Crystal record: K2Ge2F4ICl (Pm)

This crystal was modelled from KGeF2Cl (P21/m; itself a constructed crystal) by replacing 50% of the Cl by I in an ordered pattern.

Structure relaxed by PBEsol in the program VASP. Also run on that structure: the hybrid HSE06 (VASP).

Computing times, on virtual CPUs of a shared Intel Xeon server
Method | k-points | One run
PBEsol (VASP) | 5×4×4 | 4.5 min on 2 CPUs
r2SCAN (VASP) | 5×4×4 | 3 min on 16 CPUs
HSE06 (VASP) | 3×2×2 | 2.1 min on 12 CPUs
One run is the wall time to compute the 10-atom cell from scratch, at fixed geometry with those k-points, plus any analysis of its bands, orbitals and charges, which differs between methods.

Spin-orbit coupling is left out of the properties listed below, though the crystal holds I. The formation energy's elemental references include the I2 molecule.

The crystal is monoclinic (Pm). Its primitive cell in JSON:
{"lattice_angstrom": [[5.957, 0.0, -0.0674], [0.0, 6.1122, 0.0], [-2.2602, 0.0, 6.9707]], "species": ["F", "F", "F", "F", "I", "Cl", "K", "K", "Ge", "Ge"], "fractional": [[0.2326, 0.0354, 0.6837], [0.7601, 0.9636, 0.3149], [0.7601, 0.5364, 0.3149], [0.2326, 0.4646, 0.6837], [0.7951, 0.25, 0.853], [0.2576, 0.75, 0.1518], [0.1101, 0.25, 0.3445], [0.8923, 0.75, 0.6544], [0.3103, 0.25, 0.872], [0.6491, 0.75, 0.1271]]}

At 0 K, PBEsol finds almost no stiffness against one strain, though r2SCAN in the program VASP finds no imaginary vibration at the zone centre. Its PBEsol energy of mixing from KGeF2Cl and KGeF2I in the P21/m structure is +15 meV/atom.

Band gap (eV): PBEsol gives 2.38, HSE06 gives 3.11
Formation energy (eV/atom): PBEsol gives −2.005
Volume per atom (Å³): PBEsol gives 25.29

In PBEsol the gap is nearly direct; the valence edge is mainly I p and Ge s; the conduction edge is mainly Ge p. Local-orbital optB88-vdW in the program SIESTA has no result, as its relaxation didn't settle in 14 steps. The machine-learned potential SevenNet-0+D3(BJ) has no result, as it relaxes the crystal to another structure.